Relaxed surfaces of Cr8O21 (P-1)

Miller indices refer to the conventional cell with roughly a = 5.5 Å, b = 6.7 Å, c = 12.3 Å, alpha = 74.9°, beta = 89.6°, gamma = 78.1°. A slab's termination, or an adsorbate's site, needn't be the most stable one. Unless it was free, the lattice is the bulk crystal's, which may come from another functional.

A (012) slab with H added as an adsorbate (32 Cr, 1 H and 84 O atoms, net moment 1 μB), relaxed in r2SCAN+U with the first 34 atoms held:
117
Lattice="10.6858 0 0 2.7568 15.219 0 0 0 25.2694" pbc="T T F"
O 0.323 1.401 5.893
O 5.666 1.399 5.891
O 6.817 14.722 6.799
O 12.16 14.723 6.799
O 8.351 2.842 7.05
O 4.661 7.478 7.041
O 10.018 7.474 7.046
Cr 0.088 0.437 7.097
Cr 5.43 0.436 7.096
O 3.004 2.836 7.052
O 4.172 14.658 7.289
O 9.514 14.658 7.29
O 2.996 5.459 7.672
O 8.344 5.464 7.675
Cr 5.681 13.738 7.935
Cr 11.024 13.737 7.934
Cr 2.78 3.815 8.242
Cr 8.125 3.818 8.242
Cr 3.813 6.902 8.219
Cr 9.163 6.904 8.222
O 7.135 12.49 8.271
O 12.478 12.489 8.268
O 5.195 1.263 8.513
O 10.538 1.262 8.515
O 4.46 12.338 8.511
O 9.804 12.337 8.509
O 2.634 8.113 8.682
O 7.987 8.12 8.679
O 1.261 3.609 8.844
O 6.605 3.609 8.842
O 4.772 6.544 9.398
O 10.117 6.545 9.405
O 5.814 9.47 9.466
O 11.151 9.469 9.469
Cr 3.029 12.214 9.32
Cr 8.374 12.22 9.32
O 3.899 3.508 9.401
O 9.242 3.508 9.403
O 5.957 14.695 9.497
O 11.301 14.693 9.497
Cr 5.46 2.489 9.923
Cr 10.802 2.488 9.927
Cr 1.935 9.143 9.894
Cr 7.284 9.148 9.892
O 2.874 10.606 9.999
O 8.22 10.611 10.001
O 8.324 13.294 10.446
O 1.681 1.471 10.467
O 7.027 1.473 10.461
O 2.983 13.28 10.455
O 2.085 5.504 10.714
O 7.435 5.497 10.702
Cr 2.918 0.458 10.804
Cr 8.261 0.458 10.802
O 4.305 1.45 11.194
O 9.647 1.45 11.197
O 1.922 8.465 11.306
O 7.277 8.469 11.307
O 10.843 11.853 11.444
O 5.629 11.773 11.486
O 5.674 3.645 11.569
O 11.016 3.645 11.575
Cr 1.72 4.639 11.964
Cr 7.061 4.641 11.956
O 5.309 14.804 12.049
O 10.644 14.808 12.047
O 2.956 3.625 12.303
O 8.293 3.627 12.31
O 9.759 6.992 12.331
O 4.411 7.118 12.299
O 9.918 9.678 12.716
Cr 4.52 2.607 12.843
Cr 9.861 2.609 12.849
Cr 10.843 11.155 12.848
O 4.511 9.771 12.852
Cr 5.506 11.236 12.942
O 6.775 5.643 13.247
O 1.445 5.628 13.266
O 12.315 10.83 13.26
O 0.733 1.587 13.375
O 6.076 1.572 13.356
Cr 9.72 8.096 13.428
O 7.919 13.631 13.424
Cr 4.361 8.161 13.456
O 7.027 10.626 13.526
O 2.524 13.753 13.557
H 7.113 9.704 13.829
O 3.375 1.492 13.923
O 8.71 1.485 13.924
O 4.72 12.243 14.142
O 10.145 12.16 14.08
O 4.798 3.833 14.249
O 8.256 8.051 14.217
O 10.13 3.838 14.253
O 2.924 8.004 14.273
Cr 1.856 1.303 14.538
Cr 7.19 1.25 14.514
O 10.938 7.825 14.493
O 5.616 7.868 14.499
Cr 8.945 13.342 14.57
Cr 3.564 13.431 14.68
Cr 1.737 6.591 14.823
Cr 7.057 6.607 14.803
O 9.739 14.811 15.059
O 4.405 14.895 15.141
O 8.598 5.721 15.423
O 3.242 5.666 15.466
O 6.951 2.204 15.721
O 1.639 2.308 15.707
Cr 4.571 4.673 15.66
Cr 9.897 4.693 15.655
O 8.175 12.759 15.796
O 5.946 5.607 15.943
O 2.804 12.879 15.929
O 11.281 5.6 15.959
O 4.343 3.721 16.875
O 9.62 3.752 16.869

A (012) slab with H added as an adsorbate (32 Cr, 1 H and 84 O atoms, net moment 1 μB), relaxed in r2SCAN+U with the first 34 atoms held:
117
Lattice="10.6858 0 0 2.7568 15.219 0 0 0 25.2694" pbc="T T F"
O 0.323 1.401 5.893
O 5.666 1.399 5.891
O 6.817 14.722 6.799
O 12.16 14.723 6.799
O 8.351 2.842 7.05
O 4.661 7.478 7.041
O 10.018 7.474 7.046
Cr 0.088 0.437 7.097
Cr 5.43 0.436 7.096
O 3.004 2.836 7.052
O 4.172 14.658 7.289
O 9.514 14.658 7.29
O 2.996 5.459 7.672
O 8.344 5.464 7.675
Cr 5.681 13.738 7.935
Cr 11.024 13.737 7.934
Cr 2.78 3.815 8.242
Cr 8.125 3.818 8.242
Cr 3.813 6.902 8.219
Cr 9.163 6.904 8.222
O 7.135 12.49 8.271
O 12.478 12.489 8.268
O 5.195 1.263 8.513
O 10.538 1.262 8.515
O 4.46 12.338 8.511
O 9.804 12.337 8.509
O 2.634 8.113 8.682
O 7.987 8.12 8.679
O 1.261 3.609 8.844
O 6.605 3.609 8.842
O 4.772 6.544 9.398
O 10.117 6.545 9.405
O 5.814 9.47 9.466
O 11.151 9.469 9.469
Cr 3.029 12.217 9.321
Cr 8.374 12.221 9.321
O 3.899 3.506 9.402
O 9.24 3.507 9.404
O 5.957 14.687 9.499
O 11.303 14.691 9.497
Cr 5.463 2.488 9.923
Cr 10.802 2.487 9.923
Cr 1.935 9.144 9.895
Cr 7.284 9.148 9.894
O 2.869 10.609 10.003
O 8.214 10.615 10.008
O 2.976 13.29 10.447
O 8.324 13.302 10.44
O 1.69 1.478 10.451
O 7.034 1.475 10.458
O 2.111 5.485 10.735
Cr 2.916 0.457 10.799
Cr 8.266 0.457 10.802
O 7.434 5.509 10.754
O 4.311 1.441 11.193
O 9.66 1.441 11.198
O 1.925 8.464 11.307
O 7.273 8.467 11.306
O 5.459 11.837 11.508
O 10.783 11.818 11.502
O 5.672 3.642 11.57
O 11.011 3.648 11.57
Cr 1.719 4.618 11.976
Cr 7.063 4.615 11.982
O 5.295 14.817 12.048
O 10.651 14.809 12.048
O 2.935 3.582 12.327
O 8.293 3.588 12.297
O 4.422 7.047 12.336
O 9.741 6.995 12.337
Cr 4.511 2.58 12.839
Cr 9.877 2.594 12.85
O 9.821 9.675 12.801
O 4.536 9.71 12.862
Cr 10.765 11.137 12.913
Cr 5.459 11.19 12.937
O 1.432 5.601 13.281
O 6.784 5.565 13.317
O 12.231 10.802 13.341
O 7.979 13.767 13.339
O 0.793 1.626 13.363
O 6.115 1.599 13.351
O 6.933 10.875 13.36
Cr 4.366 8.089 13.492
Cr 9.678 8.062 13.468
O 2.566 13.769 13.469
O 3.484 1.395 13.946
O 8.748 1.472 13.943
O 4.76 12.242 14.122
O 10.072 12.172 14.126
O 4.767 3.829 14.243
O 10.09 3.854 14.251
O 8.254 7.912 14.288
O 2.92 7.961 14.277
Cr 1.923 1.307 14.518
Cr 7.216 1.276 14.52
O 10.926 7.8 14.512
Cr 8.906 13.414 14.544
O 5.586 7.764 14.551
Cr 3.572 13.445 14.621
Cr 1.697 6.566 14.837
Cr 7.045 6.517 14.884
O 9.739 14.849 15.082
O 4.386 14.9 15.115
O 3.222 5.642 15.474
O 8.543 5.621 15.58
O 6.979 2.249 15.714
Cr 4.515 4.614 15.67
Cr 9.891 4.632 15.696
O 8.023 12.876 15.716
O 1.811 2.48 15.781
O 2.787 12.86 15.84
O 5.891 5.503 16.017
O 11.261 5.574 15.98
H 2.573 2.623 16.384
O 4.189 3.583 16.825
O 9.703 3.631 16.879

A (012) slab with H added as an adsorbate (32 Cr, 1 H and 84 O atoms, net moment 1 μB), relaxed in r2SCAN+U with the first 34 atoms held:
117
Lattice="10.6858 0 0 2.7568 15.219 0 0 0 25.2694" pbc="T T F"
O 0.323 1.401 5.893
O 5.666 1.399 5.891
O 6.817 14.722 6.799
O 12.16 14.723 6.799
O 8.351 2.842 7.05
O 4.661 7.478 7.041
O 10.018 7.474 7.046
Cr 0.088 0.437 7.097
Cr 5.43 0.436 7.096
O 3.004 2.836 7.052
O 4.172 14.658 7.289
O 9.514 14.658 7.29
O 2.996 5.459 7.672
O 8.344 5.464 7.675
Cr 5.681 13.738 7.935
Cr 11.024 13.737 7.934
Cr 2.78 3.815 8.242
Cr 8.125 3.818 8.242
Cr 3.813 6.902 8.219
Cr 9.163 6.904 8.222
O 7.135 12.49 8.271
O 12.478 12.489 8.268
O 5.195 1.263 8.513
O 10.538 1.262 8.515
O 4.46 12.338 8.511
O 9.804 12.337 8.509
O 2.634 8.113 8.682
O 7.987 8.12 8.679
O 1.261 3.609 8.844
O 6.605 3.609 8.842
O 4.772 6.544 9.398
O 10.117 6.545 9.405
O 5.814 9.47 9.466
O 11.151 9.469 9.469
Cr 3.029 12.214 9.319
Cr 8.374 12.22 9.32
O 3.899 3.509 9.402
O 9.242 3.508 9.403
O 5.957 14.695 9.496
O 11.303 14.693 9.496
Cr 5.46 2.489 9.923
Cr 10.802 2.488 9.927
Cr 1.935 9.143 9.893
Cr 7.284 9.149 9.892
O 2.874 10.606 9.998
O 8.222 10.61 9.998
O 8.324 13.296 10.444
O 1.681 1.472 10.466
O 7.027 1.473 10.459
O 2.983 13.277 10.457
O 2.087 5.499 10.714
O 7.437 5.492 10.702
Cr 2.917 0.458 10.803
Cr 8.261 0.459 10.801
O 4.305 1.45 11.193
O 9.646 1.451 11.197
O 1.923 8.465 11.306
O 7.278 8.471 11.307
O 5.651 11.748 11.456
O 10.82 11.866 11.47
O 5.677 3.643 11.57
O 11.018 3.641 11.577
Cr 1.721 4.636 11.965
Cr 7.061 4.641 11.959
O 5.305 14.803 12.046
O 10.646 14.808 12.046
O 2.958 3.626 12.31
O 8.294 3.632 12.322
O 9.747 6.974 12.337
O 4.413 7.122 12.298
O 9.914 9.661 12.696
Cr 4.523 2.603 12.843
Cr 9.862 2.606 12.85
O 4.508 9.776 12.858
Cr 10.819 11.147 12.862
Cr 5.492 11.246 12.922
O 6.766 5.65 13.242
O 1.441 5.628 13.263
O 12.292 10.834 13.28
O 0.732 1.577 13.374
O 6.078 1.566 13.352
Cr 9.712 8.086 13.425
O 7.913 13.634 13.411
Cr 4.359 8.162 13.457
O 7.004 10.643 13.542
O 13.137 13.77 13.676
H 7.09 9.715 13.823
O 3.375 1.481 13.914
O 8.711 1.486 13.93
O 10.097 12.119 14.106
O 4.704 12.295 14.08
O 8.251 8.05 14.217
O 4.805 3.819 14.257
O 10.142 3.827 14.258
O 2.919 8.007 14.266
Cr 7.19 1.239 14.511
Cr 1.858 1.308 14.538
O 10.932 7.822 14.491
O 5.61 7.866 14.504
Cr 8.921 13.336 14.569
Cr 3.565 13.444 14.725
Cr 1.732 6.591 14.819
Cr 7.054 6.605 14.802
O 9.748 14.793 15.038
O 4.406 14.911 15.172
O 3.248 5.67 15.447
O 8.601 5.714 15.405
O 6.942 2.179 15.727
O 1.65 2.335 15.69
Cr 4.571 4.672 15.659
Cr 9.9 4.691 15.653
O 8.127 12.793 15.798
O 5.948 5.601 15.944
O 11.282 5.6 15.96
O 2.897 12.846 16.004
O 4.331 3.731 16.88
O 9.616 3.757 16.871

A (012) slab with H added as an adsorbate (32 Cr, 1 H and 84 O atoms, net moment 1 μB), relaxed in r2SCAN+U with the first 34 atoms held:
117
Lattice="10.6858 0 0 2.7568 15.219 0 0 0 25.2694" pbc="T T F"
O 0.323 1.401 5.893
O 5.666 1.399 5.891
O 6.817 14.722 6.799
O 12.16 14.723 6.799
O 8.351 2.842 7.05
O 4.661 7.478 7.041
O 10.018 7.474 7.046
Cr 0.088 0.437 7.097
Cr 5.43 0.436 7.096
O 3.004 2.836 7.052
O 4.172 14.658 7.289
O 9.514 14.658 7.29
O 2.996 5.459 7.672
O 8.344 5.464 7.675
Cr 5.681 13.738 7.935
Cr 11.024 13.737 7.934
Cr 2.78 3.815 8.242
Cr 8.125 3.818 8.242
Cr 3.813 6.902 8.219
Cr 9.163 6.904 8.222
O 7.135 12.49 8.271
O 12.478 12.489 8.268
O 5.195 1.263 8.513
O 10.538 1.262 8.515
O 4.46 12.338 8.511
O 9.804 12.337 8.509
O 2.634 8.113 8.682
O 7.987 8.12 8.679
O 1.261 3.609 8.844
O 6.605 3.609 8.842
O 4.772 6.544 9.398
O 10.117 6.545 9.405
O 5.814 9.47 9.466
O 11.151 9.469 9.469
Cr 3.029 12.218 9.32
Cr 8.374 12.221 9.321
O 3.899 3.507 9.401
O 9.241 3.507 9.403
O 5.956 14.688 9.499
O 11.302 14.69 9.498
Cr 5.464 2.488 9.92
Cr 10.802 2.487 9.925
Cr 1.936 9.145 9.894
Cr 7.284 9.148 9.893
O 2.869 10.61 10.003
O 8.214 10.615 10.008
O 2.976 13.291 10.447
O 8.324 13.3 10.441
O 1.687 1.474 10.457
O 7.034 1.474 10.458
O 2.086 5.503 10.722
O 7.437 5.513 10.75
Cr 2.918 0.456 10.8
Cr 8.266 0.457 10.803
O 4.312 1.443 11.189
O 9.657 1.442 11.198
O 1.926 8.466 11.307
O 7.274 8.467 11.305
O 5.465 11.834 11.508
O 10.782 11.816 11.499
O 5.676 3.645 11.565
O 11.011 3.646 11.572
Cr 1.716 4.629 11.964
Cr 7.067 4.619 11.978
O 5.304 14.812 12.05
O 10.651 14.811 12.05
O 2.944 3.604 12.295
O 8.298 3.594 12.292
O 4.429 7.033 12.34
O 9.735 6.996 12.337
Cr 4.514 2.592 12.825
O 9.817 9.677 12.8
Cr 9.881 2.592 12.856
O 4.551 9.697 12.85
Cr 10.762 11.137 12.911
Cr 5.47 11.179 12.933
O 0.768 1.585 13.341
O 1.433 5.603 13.277
O 6.787 5.568 13.313
O 12.227 10.799 13.34
O 7.972 13.769 13.339
O 6.099 1.599 13.356
O 6.947 10.867 13.351
Cr 4.37 8.081 13.489
Cr 9.673 8.063 13.468
O 2.572 13.739 13.475
O 3.429 1.466 13.937
O 8.733 1.481 13.944
O 4.772 12.221 14.125
O 10.069 12.176 14.122
O 4.763 3.842 14.227
O 10.101 3.844 14.257
O 8.249 7.915 14.288
O 2.917 7.965 14.265
Cr 1.887 1.299 14.519
Cr 7.203 1.279 14.523
O 10.922 7.801 14.509
Cr 8.901 13.414 14.542
O 5.582 7.76 14.559
Cr 3.583 13.422 14.624
Cr 1.697 6.569 14.832
Cr 7.042 6.515 14.883
O 4.393 14.882 15.107
O 9.731 14.852 15.083
O 3.224 5.653 15.47
O 8.549 5.622 15.567
O 6.967 2.25 15.72
Cr 4.511 4.615 15.66
Cr 9.895 4.634 15.697
O 8.02 12.873 15.713
O 1.745 2.442 15.805
O 2.804 12.839 15.848
O 5.894 5.493 16.014
O 11.265 5.575 15.978
H 2.512 2.603 16.393
O 4.172 3.579 16.805
O 9.698 3.644 16.888

A (012) slab (32 Cr and 84 O atoms), relaxed in r2SCAN+U with the first 34 atoms held:
116
Lattice="10.6858 0 0 2.7568 15.219 0 0 0 25.2694" pbc="T T F"
O 0.323 1.401 5.893
O 5.666 1.399 5.891
O 6.817 14.722 6.799
O 12.16 14.723 6.799
O 8.351 2.842 7.05
O 4.661 7.478 7.041
O 10.018 7.474 7.046
Cr 0.088 0.437 7.097
Cr 5.43 0.436 7.096
O 3.004 2.836 7.052
O 4.172 14.658 7.289
O 9.514 14.658 7.29
O 2.996 5.459 7.672
O 8.344 5.464 7.675
Cr 5.681 13.738 7.935
Cr 11.024 13.737 7.934
Cr 2.78 3.815 8.242
Cr 8.125 3.818 8.242
Cr 3.813 6.902 8.219
Cr 9.163 6.904 8.222
O 7.135 12.49 8.271
O 12.478 12.489 8.268
O 5.195 1.263 8.513
O 10.538 1.262 8.515
O 4.46 12.338 8.511
O 9.804 12.337 8.509
O 2.634 8.113 8.682
O 7.987 8.12 8.679
O 1.261 3.609 8.844
O 6.605 3.609 8.842
O 4.772 6.544 9.398
O 10.117 6.545 9.405
O 5.814 9.47 9.466
O 11.151 9.469 9.469
Cr 3.029 12.218 9.32
Cr 8.374 12.222 9.321
O 3.899 3.508 9.402
O 9.242 3.508 9.403
O 5.958 14.695 9.496
O 11.301 14.693 9.497
Cr 5.46 2.488 9.923
Cr 10.803 2.487 9.925
Cr 1.936 9.145 9.894
Cr 7.285 9.148 9.892
O 2.869 10.61 10.002
O 8.214 10.615 10.008
O 2.977 13.294 10.444
O 8.324 13.301 10.442
O 1.685 1.473 10.465
O 7.028 1.473 10.462
O 2.088 5.502 10.723
O 7.432 5.499 10.721
Cr 2.92 0.458 10.802
Cr 8.262 0.457 10.802
O 4.308 1.449 11.195
O 9.65 1.447 11.196
O 1.927 8.466 11.306
O 7.274 8.464 11.303
O 5.472 11.846 11.477
O 10.811 11.847 11.47
O 5.675 3.641 11.574
O 11.018 3.641 11.575
Cr 1.721 4.631 11.968
Cr 7.064 4.631 11.967
O 5.31 14.807 12.048
O 10.65 14.807 12.049
O 2.956 3.615 12.304
O 8.298 3.615 12.307
O 4.414 7.01 12.327
O 9.763 7.013 12.324
Cr 4.523 2.601 12.845
Cr 9.866 2.601 12.847
O 4.522 9.694 12.763
O 9.872 9.697 12.767
Cr 5.46 11.155 12.884
Cr 10.808 11.16 12.88
O 1.44 5.611 13.276
O 6.781 5.613 13.273
O 6.93 10.822 13.305
O 12.28 10.832 13.296
O 0.742 1.58 13.369
O 6.084 1.581 13.367
Cr 4.364 8.087 13.449
Cr 9.711 8.088 13.448
O 2.632 13.745 13.372
O 7.979 13.746 13.366
O 3.379 1.48 13.926
O 8.722 1.479 13.927
O 4.769 12.182 14.107
O 10.117 12.188 14.102
O 4.786 3.827 14.256
O 10.13 3.827 14.256
O 2.936 7.969 14.263
O 8.279 7.971 14.255
Cr 1.86 1.27 14.528
Cr 7.202 1.271 14.528
O 5.605 7.82 14.496
O 10.947 7.817 14.501
Cr 3.588 13.396 14.557
Cr 8.932 13.398 14.553
Cr 1.715 6.569 14.837
Cr 7.058 6.572 14.833
O 4.403 14.842 15.093
O 9.743 14.845 15.095
O 3.224 5.649 15.485
O 8.567 5.651 15.481
O 1.635 2.245 15.721
O 6.976 2.247 15.72
Cr 4.553 4.653 15.674
Cr 9.894 4.653 15.674
O 2.736 12.829 15.737
O 8.079 12.827 15.729
O 5.923 5.585 15.97
O 11.264 5.585 15.972
O 4.319 3.688 16.879
O 9.658 3.688 16.877

A (012) slab with CO added as an adsorbate (1 C, 32 Cr and 85 O atoms), relaxed in r2SCAN with the first 58 atoms held:
118
Lattice="10.6694 0 0 2.7427 15.1973 0 0 0 25.2321" pbc="T T F"
O 0.321 1.419 5.884
O 5.654 1.42 5.884
O 6.807 14.704 6.797
O 12.142 14.706 6.796
O 2.996 2.833 7.038
O 8.331 2.827 7.039
O 4.65 7.478 7.018
O 9.979 7.476 7.013
Cr 0.099 0.45 7.086
Cr 5.433 0.45 7.087
O 4.18 14.658 7.267
O 9.515 14.66 7.266
O 2.99 5.459 7.657
O 8.325 5.454 7.653
Cr 5.669 13.739 7.928
Cr 11.004 13.74 7.927
Cr 2.785 3.814 8.229
Cr 8.12 3.811 8.228
Cr 3.804 6.905 8.199
Cr 9.137 6.901 8.195
O 7.106 12.499 8.265
O 12.442 12.502 8.264
O 5.207 1.267 8.513
O 10.544 1.267 8.513
O 4.448 12.358 8.487
O 9.782 12.358 8.48
O 2.625 8.115 8.66
O 7.957 8.108 8.661
O 1.273 3.604 8.855
O 6.607 3.604 8.853
Cr 3.02 12.227 9.307
Cr 8.356 12.224 9.305
O 3.917 3.507 9.379
O 9.252 3.506 9.379
O 10.103 6.547 9.37
O 4.766 6.552 9.378
O 11.131 9.478 9.443
O 5.8 9.477 9.451
O 5.93 14.701 9.462
O 11.265 14.701 9.461
Cr 5.46 2.493 9.91
Cr 10.795 2.493 9.911
Cr 7.269 9.148 9.874
Cr 1.93 9.152 9.871
O 2.868 10.614 9.979
O 8.21 10.609 9.975
O 2.97 13.3 10.433
O 8.307 13.294 10.433
O 1.673 1.485 10.464
O 7.008 1.486 10.462
O 2.087 5.52 10.706
O 7.419 5.52 10.705
Cr 2.915 0.47 10.788
Cr 8.25 0.47 10.787
O 4.306 1.464 11.176
O 9.641 1.464 11.176
O 1.915 8.476 11.286
O 7.259 8.474 11.289
O 10.812 11.841 11.443
O 5.49 11.86 11.415
O 5.666 3.643 11.553
O 11.009 3.645 11.56
Cr 7.06 4.631 11.939
Cr 1.727 4.652 11.96
O 5.298 14.786 12.028
O 10.632 14.784 12.026
O 4.476 7.001 12.214
O 2.97 3.631 12.287
O 8.299 3.611 12.254
O 9.736 6.991 12.271
O 4.554 9.691 12.676
O 9.844 9.684 12.702
Cr 4.514 2.616 12.823
Cr 9.851 2.615 12.813
Cr 10.778 11.145 12.846
Cr 5.474 11.16 12.817
O 6.943 10.84 13.249
O 6.059 1.586 13.335
O 1.464 5.616 13.274
O 6.794 5.591 13.271
Cr 4.39 8.074 13.338
O 12.24 10.81 13.293
O 2.614 13.733 13.342
O 7.938 13.747 13.345
O 0.722 1.602 13.354
Cr 9.684 8.076 13.385
O 3.367 1.507 13.884
O 8.702 1.502 13.875
O 4.763 12.171 14.041
O 2.943 7.951 14.113
O 10.067 12.163 14.062
O 4.814 3.811 14.232
O 10.078 3.85 14.202
O 8.255 7.956 14.208
O 5.6 7.795 14.426
O 10.922 7.816 14.441
Cr 1.853 1.284 14.501
Cr 7.187 1.279 14.488
Cr 3.586 13.381 14.512
Cr 8.9 13.388 14.521
Cr 7.049 6.574 14.788
Cr 1.724 6.638 14.869
O 4.398 14.826 15.053
O 9.729 14.826 15.055
O 3.239 5.649 15.399
O 8.546 5.678 15.464
Cr 4.561 4.661 15.635
Cr 9.864 4.657 15.633
O 1.636 2.246 15.706
O 6.962 2.252 15.683
O 2.751 12.799 15.699
O 8.053 12.826 15.707
O 5.922 5.613 15.937
O 11.248 5.56 15.933
C 1.957 7.725 16.682
O 9.626 3.675 16.824
O 4.307 3.719 16.854
O 2.088 8.246 17.665

A (012) slab with CO added as an adsorbate (1 C, 32 Cr and 85 O atoms), relaxed in r2SCAN with the first 58 atoms held:
118
Lattice="10.6694 0 0 2.7427 15.1973 0 0 0 25.2321" pbc="T T F"
O 0.321 1.419 5.884
O 5.654 1.42 5.884
O 6.807 14.704 6.797
O 12.142 14.706 6.796
O 2.996 2.833 7.038
O 8.331 2.827 7.039
O 4.65 7.478 7.018
O 9.979 7.476 7.013
Cr 0.099 0.45 7.086
Cr 5.433 0.45 7.087
O 4.18 14.658 7.267
O 9.515 14.66 7.266
O 2.99 5.459 7.657
O 8.325 5.454 7.653
Cr 5.669 13.739 7.928
Cr 11.004 13.74 7.927
Cr 2.785 3.814 8.229
Cr 8.12 3.811 8.228
Cr 3.804 6.905 8.199
Cr 9.137 6.901 8.195
O 7.106 12.499 8.265
O 12.442 12.502 8.264
O 5.207 1.267 8.513
O 10.544 1.267 8.513
O 4.448 12.358 8.487
O 9.782 12.358 8.48
O 2.625 8.115 8.66
O 7.957 8.108 8.661
O 1.273 3.604 8.855
O 6.607 3.604 8.853
Cr 3.02 12.227 9.307
Cr 8.356 12.224 9.305
O 3.917 3.507 9.379
O 9.252 3.506 9.379
O 10.103 6.547 9.37
O 4.766 6.552 9.378
O 11.131 9.478 9.443
O 5.8 9.477 9.451
O 5.93 14.701 9.462
O 11.265 14.701 9.461
Cr 5.46 2.493 9.91
Cr 10.795 2.493 9.911
Cr 7.269 9.148 9.874
Cr 1.93 9.152 9.871
O 2.868 10.614 9.979
O 8.21 10.609 9.975
O 2.97 13.3 10.433
O 8.307 13.294 10.433
O 1.673 1.485 10.464
O 7.008 1.486 10.462
O 2.087 5.52 10.706
O 7.419 5.52 10.705
Cr 2.915 0.47 10.788
Cr 8.25 0.47 10.787
O 4.306 1.464 11.176
O 9.641 1.464 11.176
O 1.915 8.476 11.286
O 7.259 8.474 11.289
O 5.459 11.84 11.447
O 10.79 11.84 11.446
O 5.669 3.645 11.556
O 11.003 3.645 11.555
Cr 1.724 4.638 11.945
Cr 7.059 4.64 11.946
O 5.299 14.784 12.027
O 10.632 14.785 12.026
O 2.965 3.622 12.272
O 8.301 3.626 12.276
O 4.414 7.015 12.295
O 9.747 7.012 12.292
Cr 4.514 2.614 12.821
Cr 9.85 2.614 12.822
O 4.513 9.7 12.755
O 9.843 9.698 12.75
Cr 5.453 11.161 12.86
Cr 10.781 11.16 12.858
O 0.724 1.598 13.349
O 1.452 5.609 13.268
O 6.782 5.611 13.267
O 6.924 10.831 13.279
O 12.251 10.831 13.28
O 6.059 1.603 13.352
Cr 4.365 8.085 13.423
Cr 9.697 8.083 13.42
O 2.619 13.751 13.357
O 7.951 13.758 13.353
O 3.368 1.5 13.877
O 8.703 1.502 13.878
O 4.765 12.196 14.077
O 10.09 12.194 14.074
O 4.764 3.837 14.221
O 10.111 3.833 14.223
O 8.272 7.947 14.246
O 2.938 7.95 14.246
Cr 1.855 1.295 14.501
Cr 7.19 1.298 14.504
O 5.613 7.811 14.465
O 10.948 7.812 14.459
Cr 3.581 13.402 14.537
Cr 8.911 13.405 14.533
Cr 1.713 6.572 14.801
Cr 7.049 6.57 14.803
O 4.388 14.851 15.08
O 9.723 14.852 15.078
O 3.198 5.647 15.462
O 8.535 5.637 15.451
Cr 4.537 4.66 15.644
Cr 9.878 4.659 15.643
O 1.644 2.282 15.687
O 6.98 2.282 15.692
O 2.735 12.825 15.716
O 8.063 12.831 15.712
O 5.905 5.603 15.931
O 11.241 5.609 15.931
O 4.321 3.697 16.853
O 9.656 3.697 16.852
C 7.398 5.058 18.573
O 6.919 4.062 18.786

A (012) slab with CO added as an adsorbate (1 C, 32 Cr and 85 O atoms, net moment 2 μB), relaxed in r2SCAN with the first 58 atoms held:
118
Lattice="10.6694 0 0 2.7427 15.1973 0 0 0 25.2321" pbc="T T F"
O 0.321 1.419 5.884
O 5.654 1.42 5.884
O 6.807 14.704 6.797
O 12.142 14.706 6.796
O 2.996 2.833 7.038
O 8.331 2.827 7.039
O 4.65 7.478 7.018
O 9.979 7.476 7.013
Cr 0.099 0.45 7.086
Cr 5.433 0.45 7.087
O 4.18 14.658 7.267
O 9.515 14.66 7.266
O 2.99 5.459 7.657
O 8.325 5.454 7.653
Cr 5.669 13.739 7.928
Cr 11.004 13.74 7.927
Cr 2.785 3.814 8.229
Cr 8.12 3.811 8.228
Cr 3.804 6.905 8.199
Cr 9.137 6.901 8.195
O 7.106 12.499 8.265
O 12.442 12.502 8.264
O 5.207 1.267 8.513
O 10.544 1.267 8.513
O 4.448 12.358 8.487
O 9.782 12.358 8.48
O 2.625 8.115 8.66
O 7.957 8.108 8.661
O 1.273 3.604 8.855
O 6.607 3.604 8.853
Cr 3.02 12.227 9.307
Cr 8.356 12.224 9.305
O 3.917 3.507 9.379
O 9.252 3.506 9.379
O 10.103 6.547 9.37
O 4.766 6.552 9.378
O 11.131 9.478 9.443
O 5.8 9.477 9.451
O 5.93 14.701 9.462
O 11.265 14.701 9.461
Cr 5.46 2.493 9.91
Cr 10.795 2.493 9.911
Cr 7.269 9.148 9.874
Cr 1.93 9.152 9.871
O 2.868 10.614 9.979
O 8.21 10.609 9.975
O 2.97 13.3 10.433
O 8.307 13.294 10.433
O 1.673 1.485 10.464
O 7.008 1.486 10.462
O 2.087 5.52 10.706
O 7.419 5.52 10.705
Cr 2.915 0.47 10.788
Cr 8.25 0.47 10.787
O 4.306 1.464 11.176
O 9.641 1.464 11.176
O 1.915 8.476 11.286
O 7.259 8.474 11.289
O 5.466 11.801 11.462
O 5.693 3.618 11.563
O 11.027 3.635 11.552
O 10.723 11.838 11.555
Cr 1.753 4.621 11.942
Cr 7.076 4.624 11.943
O 5.301 14.782 12.024
O 3.001 3.61 12.254
O 8.326 3.617 12.264
O 9.715 6.797 12.336
O 4.395 6.972 12.296
O 10.547 14.878 12.255
O 9.882 9.495 12.565
O 4.475 9.66 12.739
Cr 4.544 2.578 12.832
Cr 9.876 2.603 12.82
Cr 10.709 11 12.881
Cr 5.43 11.11 12.869
O 0.747 1.588 13.34
O 1.484 5.565 13.285
O 6.787 5.584 13.27
O 6.887 10.739 13.303
O 12.182 10.725 13.336
O 6.035 1.504 13.358
Cr 4.35 8.048 13.419
Cr 9.694 7.955 13.376
O 2.599 13.715 13.375
O 7.822 13.498 13.478
Cr 7.389 0.632 13.702
O 3.378 1.486 13.885
O 8.774 1.496 13.928
O 4.74 12.142 14.086
O 4.775 3.817 14.235
O 10.125 3.834 14.218
O 8.268 7.924 14.213
O 9.886 11.808 14.17
O 2.933 7.911 14.258
O 10.942 7.749 14.434
Cr 1.866 1.268 14.5
O 5.609 7.786 14.453
Cr 3.576 13.369 14.545
Cr 8.844 13.158 14.617
Cr 1.719 6.532 14.817
Cr 7.049 6.554 14.794
O 9.864 14.529 14.891
O 4.404 14.815 15.059
O 8.546 5.636 15.449
O 3.206 5.619 15.496
Cr 9.876 4.641 15.643
O 1.646 2.24 15.697
Cr 4.55 4.635 15.655
O 2.743 12.816 15.744
O 5.922 5.578 15.934
O 8.079 12.792 15.931
O 11.245 5.574 15.955
O 6.947 2.174 16.187
O 9.623 3.661 16.836
O 4.354 3.661 16.863
C 7.009 2.356 17.336
O 7.063 2.534 18.476
